Relaxed surfaces of Sr2CuTeF3 (P4/nmm)

Miller indices refer to the conventional cell with roughly a = 4.2 Å, c = 14.9 Å. A slab's termination, or an adsorbate's site, needn't be the most stable one. Unless it was free, the lattice is the bulk crystal's, which may come from another functional.

A (103) slab (8 Cu, 24 F, 16 Sr and 8 Te atoms), relaxed in r2SCAN:
56
Lattice="4.1673 0 0 0 19.6279 0 0 0 27.0572" pbc="T T F"
F 1.042 7.403 7.886
Te 1.042 18.113 7.956
F 3.125 10.937 8.124
F 1.042 14.397 8.191
Cu 1.042 0.943 8.563
Sr 1.042 5.08 8.584
Te 3.125 2.468 8.675
Sr 3.125 8.589 8.749
Sr 3.125 15.541 8.936
Sr 1.042 12.088 8.99
F 3.125 6.118 9.333
Cu 3.125 19.161 9.265
F 1.042 9.644 9.659
F 3.125 13.183 9.845
Cu 1.042 18.405 10.557
F 1.042 4.834 10.956
F 3.125 8.345 11.2
F 1.042 11.912 11.458
Sr 1.042 2.355 11.553
Te 1.042 15.69 11.588
Sr 3.125 5.914 11.859
Te 3.125 19.306 11.98
Sr 1.042 9.509 12.139
Sr 3.125 13.065 12.333
F 3.125 3.478 12.448
F 1.042 7.031 12.741
Cu 3.125 16.726 12.869
F 3.125 10.594 13.019
F 1.042 2.118 14.039
Cu 1.042 15.614 14.188
F 3.125 5.682 14.316
F 1.042 9.235 14.609
Sr 1.042 19.276 14.724
Sr 3.125 3.203 14.919
Te 1.042 13.035 15.077
Sr 1.042 6.799 15.198
Sr 3.125 10.358 15.504
Te 3.125 16.651 15.469
F 3.125 0.801 15.599
F 1.042 4.368 15.857
F 3.125 7.878 16.101
Cu 3.125 13.936 16.5
F 1.042 19.158 17.212
F 3.125 3.069 17.399
F 1.042 6.594 17.724
Cu 1.042 13.179 17.793
Sr 3.125 0.625 18.067
Sr 1.042 16.799 18.121
Sr 1.042 4.124 18.308
Te 1.042 10.245 18.382
Sr 3.125 7.633 18.474
Cu 3.125 11.77 18.494
F 1.042 1.776 18.933
F 3.125 17.944 18.866
Te 3.125 14.227 19.101
F 3.125 5.309 19.171

A (102) slab (6 Cu, 18 F, 12 Sr and 6 Te atoms), relaxed in r2SCAN with the first 16 atoms held:
42
Lattice="4.1673 0 0 0 17.2749 0 0 0 26.1024" pbc="T T F"
Te 3.125 6.55 11.102
Te 1.042 2.682 11.35
F 1.042 16.249 11.687
Cu 3.125 4.114 12.139
F 3.125 12.751 12.139
Sr 3.125 0.196 12.359
F 1.042 9.253 12.591
Sr 1.042 14.005 12.829
Sr 3.125 10.492 13.273
F 3.125 15.244 13.512
Sr 1.042 7.026 13.743
Cu 1.042 3.108 13.964
F 1.042 11.746 13.964
F 3.125 8.248 14.416
Te 3.125 4.54 14.752
Te 1.042 0.672 15
Te 1.042 4.732 7.517
F 1.042 0.865 8.102
Sr 3.125 2.138 8.624
F 3.125 14.68 8.621
Cu 3.125 5.414 8.778
F 1.042 11.167 9.082
Sr 1.042 15.98 9.229
Sr 3.125 12.481 9.668
F 3.125 17.209 9.899
Cu 1.042 4.996 10.149
Sr 1.042 8.992 10.177
F 1.042 13.698 10.378
F 3.125 10.178 10.745
F 1.042 14.319 15.358
F 3.125 10.799 15.724
Sr 3.125 15.506 15.925
Cu 3.125 2.226 15.953
F 1.042 7.288 16.204
Sr 1.042 12.016 16.435
Sr 3.125 8.517 16.873
F 3.125 13.33 17.02
Cu 1.042 1.808 17.324
Sr 1.042 5.084 17.478
F 1.042 9.817 17.481
F 3.125 6.357 18.001
Te 3.125 2.491 18.585

A (203) slab (12 Cu, 36 F, 24 Sr and 12 Te atoms), relaxed in r2SCAN with the first 30 atoms held:
84
Lattice="4.1673 0 0 0 32.7434 0 0 0 26.9547" pbc="T T F"
F 1.042 14.383 11.552
F 3.125 30.755 11.552
Sr 1.042 9.668 11.858
Te 1.042 20.66 11.89
Sr 1.042 32.078 12.098
F 3.125 10.957 12.391
F 1.042 27.328 12.391
Cu 1.042 5.799 12.514
Cu 3.125 22.171 12.514
F 3.125 0.642 12.638
F 1.042 17.013 12.638
Sr 3.125 28.636 12.931
Te 3.125 7.31 13.138
Sr 3.125 18.302 13.171
F 3.125 13.587 13.477
F 1.042 29.959 13.477
Te 1.042 3.493 13.816
Sr 1.042 25.244 13.784
Sr 1.042 14.91 14.024
F 1.042 10.161 14.316
F 3.125 26.533 14.316
Cu 3.125 5.004 14.44
Cu 1.042 21.375 14.44
F 3.125 16.218 14.564
F 1.042 32.59 14.564
Sr 3.125 11.469 14.857
Sr 3.125 1.135 15.096
Te 3.125 22.886 15.064
F 1.042 12.792 15.403
F 3.125 29.163 15.403
Te 1.042 22.3 7.835
F 3.125 32.133 7.756
Sr 1.042 11.2 8.261
Sr 1.042 0.755 8.408
F 3.125 12.387 8.441
F 1.042 28.804 8.665
F 1.042 18.551 8.83
F 3.125 1.876 8.888
Te 3.125 8.847 9.041
Cu 3.125 23.114 9.012
Sr 3.125 30.15 9.129
Sr 3.125 19.864 9.23
Cu 1.042 7.428 9.393
F 1.042 31.444 9.686
Te 1.042 4.978 9.815
F 3.125 15.264 9.765
Sr 1.042 26.795 10.018
Sr 1.042 16.55 10.218
Cu 1.042 22.826 10.433
F 1.042 11.791 10.514
F 3.125 28.033 10.458
F 1.042 1.383 10.744
Cu 3.125 6.258 10.753
F 3.125 17.858 10.758
Sr 3.125 13.143 10.983
Sr 3.125 2.743 11.19
Te 3.125 24.516 11.17
Sr 1.042 8.06 15.765
Te 1.042 19.03 15.785
Sr 1.042 30.404 15.972
Cu 1.042 4.545 16.202
F 3.125 9.42 16.21
F 1.042 25.688 16.197
F 3.125 31.755 16.441
F 1.042 15.513 16.496
Cu 3.125 20.721 16.521
Sr 3.125 26.996 16.737
Sr 3.125 16.751 16.937
Te 3.125 5.824 17.14
F 1.042 28.283 17.19
F 3.125 12.103 17.269
Cu 3.125 3.375 17.561
Sr 1.042 23.682 17.725
Sr 1.042 13.396 17.826
Te 1.042 1.956 17.914
Cu 1.042 20.432 17.942
F 1.042 8.927 18.067
F 3.125 24.995 18.124
F 3.125 14.742 18.289
Sr 3.125 10.048 18.547
F 1.042 31.159 18.513
Sr 3.125 32.346 18.694
Te 3.125 21.246 19.119
F 1.042 11.413 19.199
